Relaxed point defects in Cu2In2Te3S (C2)

Each is one defect in a periodic cell, named by the atoms that it adds and removes. Nearby atoms may have rearranged, and its site needn't be the most stable one. Unless it was free, the lattice is the bulk crystal's, which may come from another functional.

Cu in place of one S atom (Cu13In12S5Te18, charge -1), loosely relaxed in r2SCAN+rVV10:
48
Lattice="4.0408 -9.0208 5.3941 4.0408 9.0208 5.3941 -5.3911 0 10.8094" pbc="T T T"
Te 1.387 -1.714 4.283
Cu -0.487 -0.029 4.605
Te 3.872 1.617 5.391
Te 4.118 -4.701 5.685
Cu 1.959 3.216 6.247
Cu 2.187 -3.112 6.338
Te 0.101 1.441 6.593
In 4.644 -0.179 7.411
In 4 -7.404 7.518
In 4.604 5.775 7.489
S 2.755 -1.746 8.103
S 2.685 4.241 8.133
In 0.808 -0.25 8.722
In 0.856 -6.492 8.83
In 0.763 5.758 8.75
Te 5.087 -4.847 9.459
Te -1.434 -1.595 9.637
Te 5.294 1.452 9.596
Te -1.481 4.399 9.653
Cu 3.349 -3.016 9.901
Cu -3.319 0.12 9.913
Cu 3.32 3.097 10.005
Te 1.356 7.775 10.665
Te 1.288 -4.363 10.807
Te 1.377 1.544 10.822
Cu 6.386 -0.049 11.313
Cu -0.587 3.009 11.632
Cu -0.655 -2.94 11.734
Te 4.316 -1.49 12.023
Te -2.623 1.447 11.991
Te 4.159 4.38 12.058
In 1.867 -6.197 12.831
In 1.935 5.827 12.825
In 1.947 -0.199 12.985
S -0.033 4.284 13.424
S -0.029 -7.746 13.497
S 0.039 -1.801 13.566
Cu 5.865 0.216 13.674
In -1.868 -0.21 14.05
In -2.12 5.579 14.062
In -1.872 -6.124 14.205
Te 2.336 1.5 15.129
Cu 0.398 3.142 15.328
Cu 0.507 -3.059 15.413
Te -1.196 7.407 16.036
Cu 3.346 0.113 17.049
Te 1.462 -1.639 17.358
Te 1.439 4.403 17.364

Cu in place of one S atom (Cu13In12S5Te18, charge -3), loosely relaxed in r2SCAN+rVV10:
48
Lattice="4.0408 -9.0208 5.3941 4.0408 9.0208 5.3941 -5.3911 0 10.8094" pbc="T T T"
In 0.62 2.396 2.783
Te 1.391 4.6 4.27
Te 1.396 -1.733 4.353
Cu -0.418 0 4.773
Te 4.22 -4.708 5.668
Te 3.779 8.206 5.905
Cu 2.092 3.138 6.237
Cu 2.295 -3.167 6.291
Te 0.211 -4.649 6.597
Te 0.162 1.494 6.705
In 4.654 -0.307 7.364
In 4.535 5.965 7.43
Cu 2.973 -8.411 7.886
S 2.69 -1.808 8.074
S 2.666 4.354 8.089
In 0.733 5.879 8.669
In 0.745 -0.316 8.774
Te 5.16 1.463 9.481
Te -1.63 -1.576 9.627
Cu 3.115 -3.268 9.793
Cu 3.323 3.22 9.921
Cu -3.523 0.212 10.046
Te 1.1 -4.723 10.484
Te 1.419 7.732 10.711
Te 1.477 1.488 10.773
Cu -0.477 2.976 11.406
Cu -0.66 -3.072 11.565
Cu 5.414 0.116 11.595
Te 3.785 -1.774 11.842
Te -2.461 1.518 11.996
In 1.824 -6.16 12.737
In 2.015 5.768 12.779
In 1.758 -0.274 13.014
S 0.238 4.09 13.205
S -0.054 -7.739 13.496
S -0.096 -1.929 13.491
In 4.934 2.01 13.591
In -1.921 -0.254 14.032
In -1.93 -6.158 14.232
In -1.305 5.848 14.552
Te 2.565 -4.593 14.958
Te 2.519 1.4 15.06
Cu 0.586 3.09 15.228
Cu 0.556 -2.994 15.408
Te -1.377 1.576 16.139
Cu 3.337 0.015 17.072
Te 1.319 4.413 17.363
Te 1.5 -1.744 17.486

Cu in place of one Te atom (Cu13In12S6Te17, charge +1), relaxed in r2SCAN+rVV10:
48
Lattice="4.0408 -9.0208 5.3941 4.0408 9.0208 5.3941 -5.3911 0 10.8094" pbc="T T T"
Te 1.256 -1.646 4.235
Cu -0.751 -0.026 4.419
Cu 0.963 4.217 4.693
Te 4.062 -4.45 5.46
Cu 2.051 -3.043 6.248
Te 0.138 1.485 6.364
Cu 2.246 2.908 6.448
In 4.696 -0.262 7.435
In 4.744 5.811 7.398
In 4.645 -6.008 7.811
S 2.726 -1.78 8.022
S 2.71 -7.769 8.052
S 2.781 4.308 8.083
In 0.808 -0.183 8.609
In 0.717 -6.351 8.656
In 0.79 5.766 8.732
Te -1.416 -1.569 9.619
Te 5.277 1.377 9.634
Te -1.446 4.373 9.657
Cu 3.291 -3.007 9.819
Cu -3.393 0.058 9.918
Cu 3.305 3.031 9.9
Te 1.415 -4.492 10.693
Te 1.325 1.567 10.774
Te 1.344 7.587 10.81
Cu -0.569 -2.981 11.612
Cu 6.239 -0.002 11.621
Cu -0.657 2.975 11.715
Te 4.278 -1.738 11.814
Te -2.719 1.435 12.007
Te 4.072 4.397 11.962
In 1.978 -0.34 12.759
In 1.931 -6.247 12.87
In 1.801 5.75 12.93
S 0.003 -7.797 13.469
S 0.03 -1.803 13.467
S -0.148 4.242 13.533
In -1.91 -0.257 14.071
In -1.901 -6.249 14.179
In -2.367 5.441 14.356
Te 2.558 1.243 15.016
Cu 0.696 3.013 15.22
Cu 0.605 -2.984 15.332
Te -1.274 1.563 16.148
Te -1.322 7.518 16.094
Cu 3.37 -0.059 17.111
Te 1.554 4.337 17.3
Te 1.473 -1.793 17.475

Cu in place of one Te atom (Cu13In12S6Te17, charge -1), relaxed in r2SCAN+rVV10:
48
Lattice="4.0408 -9.0208 5.3941 4.0408 9.0208 5.3941 -5.3911 0 10.8094" pbc="T T T"
Te 1.254 -1.59 4.258
Cu -0.738 0.06 4.436
Cu 0.768 4.014 4.742
Cu 2.059 -3.052 6.219
Cu 2.446 3.185 6.231
Te 0.213 1.675 6.288
In 4.702 5.863 7.444
In 4.754 -0.395 7.458
In 4.324 -5.886 7.837
S 2.57 -7.875 7.983
S 2.682 -1.793 8.015
S 2.816 4.291 8.156
In 0.808 -0.114 8.535
In 0.658 -6.436 8.688
In 0.809 5.742 8.722
Te -1.434 -1.475 9.617
Te 5.254 1.344 9.609
Te -1.449 4.37 9.64
Cu 3.19 -3.184 9.712
Cu -3.443 0.142 9.988
Cu 3.307 3.002 9.976
Te 1.231 -4.509 10.706
Te 1.294 1.563 10.777
Te 1.376 7.567 10.819
Cu -0.658 -2.933 11.64
Cu 6.087 -0.122 11.574
Te 4.183 -1.894 11.742
Cu -0.701 2.97 11.734
Te 4.095 4.38 12.01
Te -2.832 1.565 12.076
In 1.973 -0.381 12.722
In 1.91 -6.239 12.831
In 1.816 5.744 12.971
S -0.006 -7.812 13.451
S -0.009 -1.77 13.497
S -0.076 4.187 13.542
In -1.943 -0.173 14.043
In -1.933 -6.27 14.116
In -2.318 5.077 14.83
Te 2.534 1.119 15.049
Cu 0.709 2.924 15.234
Cu 0.632 -2.928 15.381
Te -1.342 -4.458 16.145
Te -1.318 7.542 16.128
Te -1.235 1.473 16.231
Cu 3.327 -0.218 17.19
Te 1.473 4.355 17.28
Te 1.489 -2.017 17.684

Cu in place of one Te atom (Cu13In12S6Te17, charge -3), relaxed in r2SCAN+rVV10:
48
Lattice="4.0408 -9.0208 5.3941 4.0408 9.0208 5.3941 -5.3911 0 10.8094" pbc="T T T"
Te 1.292 -1.53 4.285
Cu -0.645 0.218 4.417
Cu 0.928 4.178 4.734
Te 0.303 2.05 6.074
Cu 2.122 -3.116 6.172
Cu 2.598 3.304 6.233
In 4.801 -0.431 7.452
In 4.72 5.916 7.468
S 2.6 -7.791 7.942
In 4.316 -5.687 7.856
S 2.873 -1.921 7.954
In 0.575 -0.386 8.055
S 2.864 4.335 8.212
In 0.677 -6.389 8.683
In 0.862 5.802 8.767
Te 5.233 1.317 9.624
Te -1.38 4.38 9.646
Cu 3.148 -3.288 9.653
Te -1.591 -1.573 9.833
Cu -3.49 0.158 10.037
Cu 3.22 2.937 10.004
Te 1.212 1.416 10.598
Te 1.106 -4.426 10.698
Te 1.516 7.627 10.844
Cu 6.025 -0.149 11.618
Te 4.153 -1.968 11.74
Cu -0.621 2.9 11.712
Cu -0.754 -2.932 11.829
Te 4.092 4.389 11.982
Te -2.841 1.618 12.099
In 1.961 -0.33 12.63
In 1.998 -6.143 12.75
In 1.857 5.802 13.074
S 0.105 -7.768 13.465
S -0.005 4.161 13.505
S 0.019 -1.718 13.561
In -1.915 -6.353 14.132
In -1.917 -0.108 14.053
In -2.231 5.122 14.697
Te 2.6 1.097 15.019
Cu 0.795 2.929 15.219
Cu 0.727 -2.91 15.394
Te -1.278 -4.458 16.053
Te -1.157 1.504 16.248
Te -1.381 7.566 16.156
Cu 3.465 -0.154 17.185
Te 1.436 4.308 17.353
Te 1.622 -1.939 17.644

Cu in place of one In atom (Cu13In11S6Te18, charge -2), loosely relaxed in r2SCAN+rVV10:
48
Lattice="4.0408 -9.0208 5.3941 4.0408 9.0208 5.3941 -5.3911 0 10.8094" pbc="T T T"
Te 1.162 4.192 4.079
Te 1.269 -1.683 4.238
Cu -0.712 -0.017 4.455
Te 4.118 -4.602 5.561
Cu 2.157 -3.069 6.242
Cu 2.053 3.042 6.202
Te 0.119 1.331 6.529
In 4.639 -0.29 7.428
Cu 4.509 -6.353 7.487
In 4.624 5.737 7.456
S 2.83 -7.771 8.038
S 2.704 -1.819 8.08
S 2.694 4.194 8.066
In 0.876 -6.388 8.669
In 0.769 -0.298 8.709
In 0.757 5.715 8.701
Te 5.282 1.328 9.618
Te -1.484 -1.65 9.654
Te -1.465 4.334 9.658
Cu 3.374 -3.076 9.869
Cu 3.309 2.983 9.903
Cu -3.401 0.065 9.964
Te 1.342 -4.506 10.76
Te 1.323 1.522 10.798
Te 1.367 7.524 10.788
Cu -0.63 -3.037 11.676
Cu 6.134 -0.008 11.693
Cu -0.697 2.932 11.717
Te 4.166 -1.686 11.908
Te 4.171 4.337 11.946
Te -2.789 1.472 12.015
In 1.927 -6.302 12.858
In 1.931 -0.315 12.863
In 1.929 5.7 12.883
S -0.013 -7.811 13.488
S 0 -1.831 13.504
S -0.017 4.2 13.492
In -1.958 -0.242 13.981
In -1.892 -6.226 14.233
In -2.03 5.651 14.169
Te 2.601 1.339 15.017
Cu 0.545 -3.065 15.346
Cu 0.611 2.975 15.302
Te -1.371 1.508 16.163
Te -1.346 7.535 16.176
Cu 3.433 -0.02 17.063
Te 1.484 -1.692 17.356
Te 1.458 4.316 17.356

Cu in place of one In atom (Cu13In11S6Te18, charge -1, atomic moments summing to 0.8 μB), loosely relaxed in r2SCAN+rVV10:
48
Lattice="4.0408 -9.0208 5.3941 4.0408 9.0208 5.3941 -5.3911 0 10.8094" pbc="T T T"
Te 1.177 4.175 4.075
Te 1.266 -1.691 4.239
Cu -0.709 -0.021 4.451
Te 4.116 -4.596 5.558
Cu 2.063 3.038 6.203
Cu 2.147 -3.066 6.251
Te 0.123 1.333 6.523
In 4.637 -0.283 7.431
Cu 4.504 -6.336 7.477
In 4.628 5.722 7.453
S 2.847 -7.79 8.024
S 2.704 -1.822 8.084
S 2.686 4.192 8.071
In 0.888 -6.388 8.657
In 0.763 -0.288 8.706
In 0.759 5.719 8.715
Te 5.264 1.329 9.63
Te -1.487 -1.643 9.674
Te -1.475 4.332 9.655
Cu 3.376 -3.096 9.855
Cu 3.294 2.986 9.912
Cu -3.419 0.052 9.989
Te 1.35 -4.511 10.753
Te 1.305 1.525 10.806
Te 1.363 7.537 10.789
Cu -0.613 -3.038 11.673
Cu 6.114 -0.02 11.699
Cu -0.695 2.943 11.718
Te 4.166 -1.711 11.898
Te 4.173 4.34 11.944
Te -2.785 1.485 12.016
In 1.921 -6.312 12.858
In 1.938 -0.319 12.858
In 1.927 5.719 12.886
S -0.018 -7.819 13.507
S -0.007 -1.823 13.5
S -0.017 4.21 13.49
In -1.961 -0.236 14.01
In -1.907 -6.234 14.228
In -2.029 5.668 14.155
Te 2.621 1.335 15.011
Cu 0.548 -3.065 15.334
Cu 0.638 2.976 15.282
Te -1.349 1.526 16.166
Te -1.358 7.53 16.181
Cu 3.431 -0.016 17.07
Te 1.477 -1.686 17.342
Te 1.473 4.313 17.348

In in place of one S atom (Cu12In13S5Te18, charge +1), relaxed in r2SCAN+rVV10:
48
Lattice="4.0408 -9.0208 5.3941 4.0408 9.0208 5.3941 -5.3911 0 10.8094" pbc="T T T"
Te 1.338 -1.769 4.222
Te 1.221 4.418 4.258
Cu -0.601 -0.477 5.119
Cu 2.11 3.041 6.233
Cu 2.12 -3.052 6.319
Te 0.116 1.419 6.574
In 4.587 -0.238 7.443
In 4.597 5.687 7.423
In 4.159 -6.223 7.623
S 2.663 -1.758 8.091
S 2.665 4.213 8.098
In 1.199 -6.192 8.593
In 0.75 -0.233 8.764
In 0.736 5.686 8.791
Te 5.207 1.422 9.637
Te -1.494 -1.575 9.706
Te -1.529 4.36 9.673
Cu 3.232 -3.036 9.865
Cu -3.409 0.108 9.948
Cu 3.217 3.06 9.966
Te 1.239 -4.392 10.797
Te 1.262 1.595 10.843
Te 1.205 7.478 10.943
Cu 5.923 -0.485 11.082
Cu -0.693 -2.918 11.737
Cu -0.755 2.981 11.723
Te 4.119 4.422 11.946
Te 3.984 -1.783 11.987
Te -2.856 1.491 12.017
In 1.87 -6.219 12.832
In 1.926 -0.145 12.958
In 1.914 5.689 13.028
S -0.028 -7.76 13.507
S -0.028 -1.673 13.5
In 6.659 0.084 13.506
S -0.027 4.157 13.519
In -1.966 5.7 14.002
In -1.976 -0.151 14.067
In -1.923 -6.219 14.197
Te 2.821 1.507 14.996
Cu 0.632 -2.912 15.264
Cu 0.704 2.977 15.311
Te -1.266 7.485 16.09
Te -1.274 -4.403 16.231
Te -1.317 1.589 16.177
Cu 3.342 0.12 17.06
Te 1.44 -1.576 17.308
Te 1.472 4.36 17.356

In in place of one S atom (Cu12In13S5Te18, charge +3), relaxed in r2SCAN+rVV10:
48
Lattice="4.0408 -9.0208 5.3941 4.0408 9.0208 5.3941 -5.3911 0 10.8094" pbc="T T T"
Te 1.27 -1.734 4.226
Te 1.18 4.38 4.226
Cu -0.662 -0.377 4.991
Te 3.967 1.582 5.377
Te 4.067 -4.424 5.451
Cu 2.038 3.076 6.244
Cu 2.078 -3.04 6.337
Te 0.099 1.41 6.564
In 4.654 -6.336 7.442
In 4.586 -0.222 7.442
In 4.597 5.673 7.451
In 2.641 -8.38 8.086
S 2.665 -1.739 8.099
S 2.671 4.185 8.11
In 0.661 -6.328 8.779
In 0.751 -0.218 8.761
In 0.749 5.682 8.771
Te 5.251 1.407 9.634
Te -1.469 -1.626 9.676
Te -1.511 4.347 9.67
Cu 3.237 -3.035 9.873
Cu -3.37 0.071 9.903
Cu 3.31 3.063 9.965
Te 1.258 -4.429 10.766
Te 1.372 1.581 10.834
Te 1.179 7.559 10.844
Cu 5.981 -0.409 11.175
Cu -0.672 -2.974 11.7
Cu -0.564 3.046 11.688
Te -2.49 1.39 11.903
Te 4.052 -1.742 11.994
Te 4.149 4.374 11.983
In 1.871 -6.226 12.84
In 1.871 -0.234 12.928
In 1.926 5.755 12.928
S -0.022 -7.768 13.513
S -0.029 -1.802 13.509
S -0.024 4.25 13.511
In -1.928 -0.232 14.095
In -1.979 5.754 14.092
In -1.913 -6.22 14.177
Te 2.437 1.377 15.126
Cu 0.62 -2.989 15.305
Cu 0.517 3.042 15.331
Te -1.231 7.543 16.182
Cu 3.308 0.064 17.133
Te 1.408 -1.638 17.338
Te 1.471 4.352 17.343

In in place of one S atom (Cu12In13S5Te18, charge -1), loosely relaxed in r2SCAN+rVV10:
48
Lattice="4.0408 -9.0208 5.3941 4.0408 9.0208 5.3941 -5.3911 0 10.8094" pbc="T T T"
Te 1.206 4.4 4.211
Te 1.415 -1.799 4.29
Cu -0.563 -0.502 5.064
Te 3.918 1.578 5.427
Cu 2.01 3.108 6.267
Cu 2.172 -3.12 6.373
Te 0.061 1.426 6.554
In 4.592 -0.225 7.468
In 4.579 5.779 7.46
In 4.413 -6.493 7.581
In 2.637 -8.671 8.11
S 2.665 -1.75 8.1
S 2.668 4.263 8.103
In 0.921 -6.467 8.659
In 0.747 -0.218 8.74
In 0.754 5.781 8.745
Te -1.467 4.393 9.638
Te -1.483 -1.591 9.66
Te 5.273 1.417 9.658
Cu 3.167 -3.11 9.833
Cu -3.356 0.147 9.931
Cu 3.333 3.113 9.931
Te 1.161 -4.45 10.735
Te 1.424 1.58 10.784
Te 1.201 7.551 10.913
Cu 5.91 -0.517 11.14
Cu -0.533 3.03 11.621
Cu -0.686 -2.93 11.721
Te 3.917 -1.799 11.919
Te -2.517 1.476 11.945
Te 4.127 4.399 12
In 1.849 -6.17 12.809
In 1.904 5.711 12.948
In 1.898 -0.165 12.964
S -0.03 -7.722 13.512
S -0.023 -1.724 13.516
S -0.03 4.189 13.5
In -1.946 -0.171 14.061
In -1.962 5.707 14.068
In -1.911 -6.165 14.206
Te 2.468 1.479 15.082
Cu 0.618 -2.963 15.295
Cu 0.479 3.029 15.376
Te -1.249 7.54 16.096
Te -1.226 -4.476 16.301
Cu 3.298 0.142 17.097
Te 1.425 -1.6 17.346
Te 1.411 4.4 17.367

In in place of one S atom (Cu12In13S5Te18, charge -3), loosely relaxed in r2SCAN+rVV10:
48
Lattice="4.0408 -9.0208 5.3941 4.0408 9.0208 5.3941 -5.3911 0 10.8094" pbc="T T T"
In 0.614 2.189 2.655
Te 1.209 4.444 4.249
Te 1.497 -1.724 4.281
Cu -0.09 0.233 4.483
Te 3.828 1.516 5.44
Te 4.159 -4.715 5.733
Cu 2.14 -3.215 6.339
Cu 2.004 3.211 6.347
Te 0.161 1.456 6.715
In 4.607 -0.308 7.411
In 4.591 5.825 7.496
S 2.668 -1.832 8.075
S 2.683 4.324 8.174
In 0.612 -6.157 8.512
In 0.744 -0.336 8.813
In 0.821 5.96 8.793
Te -1.488 -1.743 9.565
Te 5.202 1.368 9.569
Te -1.354 4.415 9.72
Cu 3.059 -3.214 9.812
Cu -3.355 -0.02 9.913
Cu 3.326 3.096 10.007
Te 1.611 8.21 10.315
Te 1.106 -4.518 10.814
Te 1.413 1.508 10.847
Cu 5.888 -0.491 11.127
Cu -0.717 -2.918 11.742
Cu -0.56 2.956 11.688
Te 3.908 -1.875 11.83
Te -2.539 1.349 11.915
Te 3.853 4.675 11.932
In 1.235 5.97 12.527
In 1.901 -6.2 12.896
In 1.951 -0.268 12.978
In 6.292 0.709 13.25
S 0.001 -7.777 13.535
S 0.064 -1.878 13.604
S -0.105 3.915 13.677
In -1.794 -0.248 14.026
In -1.867 5.593 14.065
In -1.898 -6.236 14.309
Te 2.417 1.438 15.094
Cu 0.586 -3.096 15.488
Cu 0.447 2.909 15.596
Te -1.31 7.476 16.081
Cu 3.514 0.139 17.013
Te 1.574 -1.599 17.388
Te 1.417 4.367 17.478

In in place of one S atom (Cu12In13S5Te18, charge +2, atomic moments summing to 0.7 μB), relaxed in r2SCAN+rVV10:
48
Lattice="4.0408 -9.0208 5.3941 4.0408 9.0208 5.3941 -5.3911 0 10.8094" pbc="T T T"
Te 1.305 -1.746 4.239
Te 1.178 4.366 4.212
Cu -0.637 -0.406 4.997
Te 3.934 1.585 5.393
Te 4.084 -4.446 5.46
Cu 2.096 -3.06 6.343
Cu 2.017 3.085 6.258
Te 0.085 1.406 6.568
In 4.691 -6.407 7.43
In 4.584 -0.225 7.444
In 4.595 5.686 7.457
In 2.655 -8.325 8.098
S 2.662 -1.74 8.097
S 2.674 4.195 8.115
In 0.623 -6.41 8.786
In 0.749 -0.22 8.766
In 0.751 5.694 8.756
Te 5.261 1.407 9.631
Te -1.469 -1.63 9.665
Te -1.502 4.364 9.658
Cu 3.23 -3.044 9.861
Cu -3.363 0.081 9.898
Cu 3.326 3.077 9.969
Te 1.247 -4.453 10.744
Te 1.395 1.585 10.823
Te 1.183 7.565 10.836
Cu 5.983 -0.408 11.189
Cu -0.659 -2.978 11.697
Cu -0.538 3.07 11.667
Te -2.43 1.387 11.894
Te 4.039 -1.74 11.972
Te 4.154 4.364 12.008
In 1.863 -6.217 12.838
In 1.866 -0.229 12.927
In 1.933 5.755 12.914
S -0.026 -7.762 13.508
S -0.028 -1.801 13.509
S -0.03 4.271 13.499
In -1.918 -0.223 14.092
In -1.989 5.755 14.112
In -1.913 -6.215 14.182
Te 2.357 1.384 15.132
Cu 0.61 -2.988 15.314
Cu 0.465 3.078 15.337
Te -1.229 7.554 16.189
Cu 3.298 0.075 17.126
Te 1.407 -1.639 17.355
Te 1.459 4.363 17.351

In in place of one S atom (Cu12In13S5Te18, charge -2, atomic moments summing to 0.6 μB), loosely relaxed in r2SCAN+rVV10:
48
Lattice="4.0408 -9.0208 5.3941 4.0408 9.0208 5.3941 -5.3911 0 10.8094" pbc="T T T"
In 0.561 2.194 2.576
Te 1.49 -1.716 4.287
Te 1.196 4.394 4.258
Cu -0.156 0.197 4.444
Te 3.85 1.498 5.45
Te 4.154 -4.7 5.72
Cu 2.15 -3.197 6.344
Cu 2.028 3.182 6.346
Te 0.16 1.444 6.657
In 4.622 -0.317 7.427
In 4.622 5.802 7.516
S 2.674 -1.822 8.084
S 2.705 4.299 8.163
In 0.517 -6.14 8.49
In 0.736 -0.321 8.781
In 0.819 5.896 8.771
Te -1.472 -1.735 9.594
Te 5.228 1.383 9.573
Te -1.368 4.404 9.717
Cu 3.09 -3.203 9.811
Cu -3.315 0.018 9.915
Cu 3.329 3.069 9.993
Te 1.569 8.096 10.37
Te 1.133 -4.523 10.775
Te 1.408 1.513 10.827
Cu 5.886 -0.493 11.111
Cu -0.7 -2.941 11.747
Cu -0.538 2.988 11.718
Te 3.92 -1.865 11.84
Te -2.516 1.374 11.942
Te 3.87 4.673 11.897
In 1.316 5.977 12.601
In 1.916 -6.202 12.875
In 1.928 -0.264 12.96
In 6.196 0.709 13.323
S 0.022 -7.776 13.52
S 0.066 -1.884 13.599
S -0.115 4.009 13.691
In -1.793 -0.255 14.035
In -1.928 5.643 14.114
In -1.869 -6.236 14.299
Te 2.387 1.446 15.084
Cu 0.583 -3.093 15.488
Cu 0.425 2.944 15.582
Te -1.274 7.52 16.138
Cu 3.496 0.146 17.002
Te 1.578 -1.606 17.389
Te 1.441 4.355 17.473

In in place of one Te atom (Cu12In13S6Te17, charge +1), relaxed in r2SCAN+rVV10:
48
Lattice="4.0408 -9.0208 5.3941 4.0408 9.0208 5.3941 -5.3911 0 10.8094" pbc="T T T"
Te 1.267 -1.638 4.248
Cu -0.742 -0.036 4.42
In 1.032 4.237 4.554
Cu 2.105 -3.033 6.243
Te 0.107 1.43 6.4
Cu 2.188 2.877 6.544
In 4.714 -0.276 7.427
In 4.735 5.824 7.414
In 4.424 -6.26 7.658
S 2.542 -7.951 7.996
S 2.733 -1.79 8.039
S 2.782 4.329 8.116
In 0.684 -6.39 8.642
In 0.817 -0.211 8.648
In 0.791 5.773 8.75
Te -1.416 -1.554 9.643
Te 5.28 1.371 9.601
Te -1.441 4.383 9.641
Cu 3.078 -2.937 9.926
Cu -3.332 0.147 9.937
Cu 3.336 3.025 9.894
Te 1.288 -4.53 10.716
Te 1.353 1.588 10.761
Te 1.353 7.588 10.828
Cu 6.138 -0.102 11.518
Cu -0.617 -2.973 11.653
Cu -0.607 3.018 11.693
Te 4.201 -1.751 11.849
Te 4.153 4.379 11.936
Te -2.649 1.503 12.011
In 1.934 -0.305 12.775
In 1.924 -6.241 12.873
In 1.92 5.763 12.913
S 0.013 -7.779 13.471
S 0.01 -1.792 13.49
S -0.005 4.239 13.495
In -1.906 -6.239 14.139
In -1.928 -0.229 14.056
In -2.018 5.603 14.395
Te 2.525 1.239 15.032
Cu 0.665 2.988 15.236
Cu 0.624 -2.973 15.334
Te -1.311 -4.477 16.227
Te -1.323 1.575 16.175
Te -1.21 7.642 16.177
Cu 3.389 -0.043 17.117
Te 1.508 4.339 17.284
Te 1.506 -1.783 17.462

In in place of one Te atom (Cu12In13S6Te17, charge +3), relaxed in r2SCAN+rVV10:
48
Lattice="4.0408 -9.0208 5.3941 4.0408 9.0208 5.3941 -5.3911 0 10.8094" pbc="T T T"
Te 1.267 -1.703 4.213
Cu -0.745 -0.021 4.537
Te 4.009 1.631 5.362
Cu 2.035 3.063 6.256
Cu 1.884 -2.809 6.42
Te 0.125 1.357 6.515
In 4.634 -0.157 7.44
In 4.593 5.699 7.392
In 4.619 -6.529 7.735
S 2.602 -7.912 8.091
S 2.72 -1.696 8.131
S 2.639 4.255 8.079
In 0.732 -6.286 8.744
In 0.735 -0.208 8.742
In 0.701 5.775 8.713
Te 5.221 -4.596 9.594
Te -1.543 4.327 9.65
Te -1.449 -1.654 9.662
Te 5.308 1.379 9.677
Cu 3.328 3.012 9.835
Cu 3.254 -2.986 9.905
Cu -3.419 -0.046 9.867
Te 1.325 -4.458 10.775
Te 1.338 1.629 10.78
Te 1.342 7.559 10.79
Cu 6.083 -0.066 11.644
Cu -0.67 -3.058 11.656
Cu -0.641 3.023 11.709
Te 4.112 -1.657 11.913
Te -2.632 1.389 11.863
Te 4.238 4.326 11.89
In 1.928 -6.295 12.806
In 1.918 -0.226 12.811
In 2 5.775 12.856
S -0.068 -1.754 13.41
S 0.031 -7.866 13.451
S 0.038 4.271 13.464
In -1.859 -6.341 14.099
In -1.949 -0.178 14.095
In -1.908 5.734 14.108
Te 2.557 1.332 15.035
Cu 0.791 -2.82 15.142
Cu 0.605 2.982 15.227
In -1.456 -3.932 16.007
Te -1.357 7.562 16.174
Cu 3.418 -0.025 17.033
Te 1.397 -1.684 17.314
Te 1.461 4.306 17.336

In in place of one Te atom (Cu12In13S6Te17, charge -1), relaxed in r2SCAN+rVV10:
48
Lattice="4.0408 -9.0208 5.3941 4.0408 9.0208 5.3941 -5.3911 0 10.8094" pbc="T T T"
Te 1.227 -1.667 4.205
Te 1.246 4.238 4.214
Cu -0.741 -0.039 4.565
Cu 2.09 3.009 6.295
Cu 1.918 -2.752 6.404
Te 0.242 -4.681 6.549
Te 0.143 1.33 6.564
In 4.304 -6.151 7.179
In 4.641 5.674 7.425
In 4.649 -0.23 7.512
S 2.644 -7.921 8.138
S 2.673 4.211 8.123
S 2.7 -1.736 8.21
In 0.781 -6.368 8.741
In 0.704 5.702 8.732
In 0.73 -0.241 8.791
Te 5.359 1.377 9.638
Te -1.458 -1.715 9.675
Cu 3.357 -3.113 9.907
Cu -3.385 -0.033 9.918
Cu 3.371 2.995 9.904
Te 1.344 -4.527 10.798
Te 1.333 1.637 10.794
Te 1.346 7.497 10.798
Cu -0.666 -3.113 11.69
Cu 6.076 -0.041 11.67
Cu -0.7 2.993 11.685
Te 4.144 -1.715 11.921
Te -2.692 1.382 11.956
In 1.962 -0.233 12.799
In 1.907 -6.369 12.858
In 1.979 5.697 12.865
S -0.006 -1.726 13.378
S 0.035 -7.912 13.457
S 0.009 4.207 13.465
In -1.957 -0.221 14.077
In -1.954 5.677 14.168
In -1.637 -6.154 14.42
Te 2.438 -4.674 15.045
Te 2.547 1.331 15.029
Cu 0.765 -2.746 15.189
Cu 0.601 3.014 15.297
In -1.346 -3.933 16.199
Te -1.348 1.523 16.203
Te -1.349 7.538 16.203
Cu 3.437 -0.032 17.028
Te 1.475 -1.662 17.386
Te 1.442 4.24 17.381

In in place of one Te atom (Cu12In13S6Te17, charge -3), relaxed in r2SCAN+rVV10:
48
Lattice="4.0408 -9.0208 5.3941 4.0408 9.0208 5.3941 -5.3911 0 10.8094" pbc="T T T"
Te 1.262 -1.644 4.265
Cu -0.713 0.015 4.488
Te 3.91 7.509 5.273
Te 4.023 1.597 5.402
Cu 2.173 -3.076 6.228
Te 0.174 1.502 6.445
Cu 2.185 3.095 6.415
In 4.685 -0.386 7.353
In 4.58 5.884 7.405
In 4.683 -6.264 7.867
S 2.594 -7.946 8.018
S 2.633 -1.758 8.016
S 2.742 4.312 8.216
In 0.57 -0.333 8.575
In 0.798 -6.362 8.729
In 0.741 5.794 8.704
Te 5.27 1.292 9.552
Te -1.461 4.37 9.649
Te -1.623 -1.749 9.688
Cu 3.068 -2.923 9.856
Cu -3.537 -0.032 9.886
Cu 3.348 2.957 9.928
In 4.936 -4.593 10.058
Te 1.349 1.473 10.688
Te 1.188 -4.44 10.796
Te 1.408 7.545 10.826
Cu 5.996 -0.103 11.609
Cu -0.609 2.888 11.615
Cu -0.726 -2.967 11.786
Te 3.977 -1.661 11.924
Te -2.631 1.323 11.882
Te 4.245 4.307 11.947
In 1.941 -6.238 12.831
In 1.865 -0.176 12.918
In 1.977 5.656 12.86
S 0.13 4.09 13.383
S 0.014 -7.76 13.483
S -0.03 -1.756 13.564
In -1.964 -0.19 14.09
In -1.933 -6.239 14.201
In -2.135 5.2 14.194
Te 2.595 1.351 15.146
Cu 0.632 3.002 15.304
Cu 0.625 -2.957 15.388
Te -1.237 -4.543 16.291
Cu 3.447 -0.055 17.138
Te 1.371 4.367 17.387
Te 1.593 -1.77 17.465
